Relaxed surfaces of Nb2Se2S (P21/m)

Miller indices refer to the conventional cell with roughly a = 6.5 Å, b = 3.4 Å, c = 9.1 Å, beta = 102.5°. A slab's termination, or an adsorbate's site, needn't be the most stable one. Unless it was free, the lattice is the bulk crystal's, which may come from another functional.

A (10-1) slab (12 Nb, 6 S and 12 Se atoms), relaxed in r2SCAN+D4:
30
Lattice="3.3733 0 0 0 9.9175 0 0 0 29.895" pbc="T T F"
Se 0.843 0.594 7.296
S 2.53 7.312 7.532
Se 2.53 3.659 7.728
Nb 0.843 5.537 8.222
Nb 0.843 8.628 8.988
Nb 2.53 1.285 9.145
Nb 2.53 4.369 10.268
Se 0.843 6.291 10.614
S 0.843 2.482 10.799
Se 2.53 9.294 10.783
S 2.53 4.486 13.163
Se 0.843 7.765 13.301
Se 2.53 0.743 13.606
Nb 0.843 2.639 13.847
Nb 0.843 5.741 14.77
Nb 2.53 8.363 15.125
Nb 2.53 1.547 16.048
Se 0.843 3.443 16.289
Se 2.53 6.338 16.594
S 0.843 9.617 16.731
S 2.53 1.704 19.096
Se 0.843 4.809 19.112
Se 2.53 7.813 19.281
Nb 0.843 9.735 19.626
Nb 0.843 2.901 20.75
Nb 2.53 5.475 20.907
Nb 2.53 8.567 21.673
Se 0.843 0.526 22.167
S 0.843 6.792 22.363
Se 2.53 3.592 22.599

A (112) slab (20 Nb, 10 S and 20 Se atoms), relaxed in r2SCAN+D4:
50
Lattice="7.2794 0 0 1.3146 11.2655 0 0 0 26.5427" pbc="T T F"
Se 3.337 5.182 7.067
Se 1.122 8.168 8.072
Se 7.149 0.56 8.386
S 4.798 8.378 8.418
Nb 3.133 3.105 8.473
S 3.288 0.592 8.634
Nb 2.813 9.912 8.825
Nb 6.74 9.945 8.852
Nb 4.535 5.79 9.174
Se 5.225 3.428 9.704
Se 1.076 3.745 9.661
Nb 1.594 1.327 10.531
Se 6.729 6.443 10.609
Nb 1.031 8.566 10.666
S 3.026 6.732 10.822
Nb 5.046 8.389 10.978
Nb 3.171 4.184 11.07
S 3.04 10.116 11.183
Se 6.596 10.435 11.253
Se 6.869 1.959 11.993
Se 3.492 1.757 12.083
Nb 1.394 10.927 12.91
Se 5.137 4.519 12.957
S 1.559 4.854 13.227
Nb 6.561 6.582 13.208
Nb 3.596 6.521 13.335
S 1.319 8.249 13.316
Nb 1.484 2.176 13.633
Se 5.02 8.584 13.586
Se 5.351 0.08 14.46
Se 3.288 11.144 14.55
Se 3.561 2.668 15.29
S 7.117 2.987 15.36
Nb 6.986 8.919 15.473
Nb 5.111 4.714 15.565
S 7.131 6.371 15.721
Nb 1.847 4.538 15.877
Se 3.428 6.66 15.934
Nb 7.248 0.511 16.011
Se 4.932 9.675 16.839
Se 1.801 9.358 16.882
Nb 5.622 7.314 17.369
Nb 3.417 3.158 17.69
Nb 7.344 3.191 17.718
S 5.554 1.245 17.909
S 5.359 4.725 18.125
Nb 7.025 9.998 18.07
Se 1.694 1.277 18.157
Se 1.756 4.935 18.471
Se 6.82 7.921 19.475

A (11-1) slab (16 Nb, 8 S and 16 Se atoms), relaxed in r2SCAN+D4 with the first 16 atoms held:
40
Lattice="7.2794 0 0 -3.3749 9.1166 0 0 0 26.3232" pbc="T T F"
Nb 2.346 8.348 11.061
Nb 1.879 5.19 11.537
Se 3.742 0.772 11.599
Se 0.411 0.567 11.811
Nb -1.101 5.265 11.873
Nb 5.712 2.107 12.349
S 4.132 4.111 12.993
Se 0.528 3.702 13.107
Se -1.313 7.423 13.217
S 2.363 7.014 13.33
Nb 0.782 9.018 13.974
Nb 0.316 5.86 14.45
Se 2.179 1.442 14.512
Se 6.127 1.236 14.725
Nb 4.615 5.935 14.787
Nb 4.149 2.777 15.262
Se 2.077 5.687 7.291
S -1.769 5.618 7.755
Se -1.805 9.097 8.237
Nb 3.652 7.422 8.527
Se 5.158 0.05 8.575
Nb 3.712 4.65 9.047
Nb 0.433 4.79 9.077
Nb -0.14 1.27 9.537
Se 2.001 2.998 9.982
S 5.792 3.358 10.04
Se 0.193 6.857 10.355
S 4.02 6.376 10.679
S 2.474 4.749 15.644
Se -0.978 4.268 15.968
S 0.702 7.767 16.284
Se -2.786 8.127 16.341
Nb 2.729 0.738 16.786
Nb -1.218 6.335 17.246
Nb 2.782 6.475 17.276
Se 4.711 1.959 17.748
Nb 2.843 3.703 17.796
Se 1.02 2.028 18.086
S 0.984 5.507 18.569
Se 4.418 5.438 19.032

A (013) slab (20 Nb, 10 S and 20 Se atoms), relaxed in r2SCAN+D4:
50
Lattice="6.4506 0 0 -2.0445 13.4667 0 0 0 25.2761" pbc="T T F"
Se 5.112 7.019 7.239
Se 2.885 11.339 7.192
S 0.054 2.482 7.495
Nb 5.589 0.201 7.912
Nb -0.384 4.842 8.005
Se 1.894 5.644 8.464
Se 3.568 1.308 8.703
S -0.358 10.254 8.829
Nb 1.157 12.268 8.84
Nb 0.445 7.698 8.886
Se 2.79 8.781 9.53
Nb 3.594 11.247 9.718
S -1.461 13.391 9.83
Se 4.589 4.456 9.956
Nb 5.976 2.278 10.075
Nb 0.413 5.417 10.608
Se 1.7 3.142 10.877
Nb 0.96 9.855 11.047
S -0.531 7.739 11.099
Se 1.753 12.281 11.249
Se 2.75 6.225 11.773
Nb 3.443 8.648 12.035
S -1.565 10.827 12.022
Se 4.575 1.952 12.147
Nb 4.025 13.365 12.243
Nb 0.381 2.637 13.033
Se 1.875 0.583 13.129
Nb 0.964 7.354 13.241
S -0.48 5.175 13.254
Se 1.656 9.776 13.503
Se 2.653 3.721 14.027
Nb 3.446 6.147 14.229
S 4.937 8.263 14.177
Se 2.706 12.86 14.399
Nb 3.993 10.585 14.668
Nb 0.475 0.257 15.202
Se -0.183 11.546 15.32
S 5.867 2.611 15.446
Nb 0.812 4.755 15.558
Se 1.616 7.221 15.746
Nb 3.249 3.733 16.436
S 4.765 5.748 16.447
Nb 3.961 8.304 16.391
Se 2.882 1.227 16.573
Se 2.513 10.358 16.812
Nb -1.661 11.16 17.271
Nb 0.861 2.334 17.365
S 6.397 0.053 17.781
Se -0.706 8.983 18.038
Se 1.521 4.663 18.084

A (011) slab (16 Nb, 8 S and 16 Se atoms), relaxed in r2SCAN+D4 with the first 18 atoms held:
40
Lattice="6.4506 0 0 -2.0445 9.5038 0 0 0 26.7952" pbc="T T F"
Nb 3.443 4.454 11.033
Se 2.619 9.32 11.076
Nb 0.436 0.876 11.479
Se 1.605 6.136 11.672
Se 2.801 2.17 11.97
Nb 3.97 7.43 12.163
Nb 0.963 3.853 12.609
Se -0.258 8.49 12.565
S 4.871 5.141 13.098
S 5.986 1.968 13.697
Nb 3.443 3.256 14.186
Se 2.619 8.123 14.23
Nb -1.608 9.183 14.632
Se 1.605 4.939 14.825
Se 2.801 0.973 15.124
Nb 3.97 6.233 15.317
Se -0.258 7.293 15.719
Nb 0.963 2.655 15.762
S -0.36 4.195 7.423
Se 5.028 0.776 7.569
Se 2.268 6.781 7.857
Nb 4.118 5.196 8.383
Nb 0.356 2.01 8.765
Se 2.721 3.187 8.762
Nb 3.918 8.551 9.154
Se 1.802 0.023 9.328
Nb 0.949 4.921 9.551
S -1.366 6.456 10.082
S -0.537 3.179 10.656
S 4.944 3.93 16.139
S 5.773 0.653 16.713
Nb 3.457 2.189 17.245
Se 2.604 7.086 17.467
Nb -1.556 8.062 17.641
Se 1.685 3.922 18.033
Nb 4.051 5.099 18.03
Nb 0.288 1.913 18.412
Se 2.138 0.329 18.938
Se -0.622 6.333 19.226
S 4.766 2.915 19.373

A (113) slab (24 Nb, 12 S and 24 Se atoms), relaxed in r2SCAN+D4 with the first 23 atoms held:
60
Lattice="7.2794 0 0 2.8777 13.3136 0 0 0 27.3684" pbc="T T F"
Nb 6.715 10.98 11.456
S 4.462 12.777 11.696
Nb 1.567 2.094 11.766
Se 8.066 13.074 11.999
Se 6.781 6.918 12.679
Nb 3.122 4.584 12.911
S 3.105 7.215 12.982
Nb 8.132 9.012 13.222
Se 3.537 2.083 13.298
Se 6.868 2.369 13.375
Nb 5.152 8.754 13.45
S 2.899 10.551 13.691
Nb 2.882 13.182 13.761
Se 6.503 10.848 13.994
Se 5.218 4.692 14.674
Nb 1.559 2.358 14.906
S 1.542 4.989 14.977
Nb 6.568 6.786 15.217
Se 4.852 13.171 15.293
Se 5.305 0.143 15.37
Nb 3.589 6.527 15.445
S 8.615 8.325 15.686
Nb 8.598 10.955 15.756
Se 4.824 9.158 6.981
Nb 4.806 6.92 7.926
Se 2.631 11.427 8.444
S 6.342 11.668 8.933
Se 2.698 6.469 9.122
Se 6.815 6.532 9.218
Nb 6.105 8.984 9.154
Nb 4.229 13.136 9.429
Se 7.066 1.807 9.461
Nb 8.347 13.101 9.541
S 3.215 1.66 9.683
Nb 3.02 4.055 10.103
Se 8.371 9.196 10.614
Nb 4.748 6.968 10.739
S 4.613 9.504 10.999
Nb 2.503 11.344 11.055
Se 5.126 4.374 11.288
Se 1.04 4.559 11.454
Se 4.957 8.609 16.035
Se 3.564 2.601 16.656
S 7.136 2.811 16.748
Nb 7.279 0.227 16.898
Nb 5.062 4.703 17.232
Se 3.393 11.029 17.279
Se 6.53 11.335 17.345
Nb 1.795 4.325 17.512
Nb 7.198 8.92 17.483
S 7.008 6.223 17.66
Se 3.333 6.409 18.002
Nb 8.636 11.385 18.59
S 5.565 0.52 18.914
Nb 7.222 2.486 19.061
Nb 3.228 2.584 19.094
Se 1.661 0.576 19.185
Se 8.489 9.084 19.605
S 5.237 3.837 19.716
Se 1.543 4.176 20.12
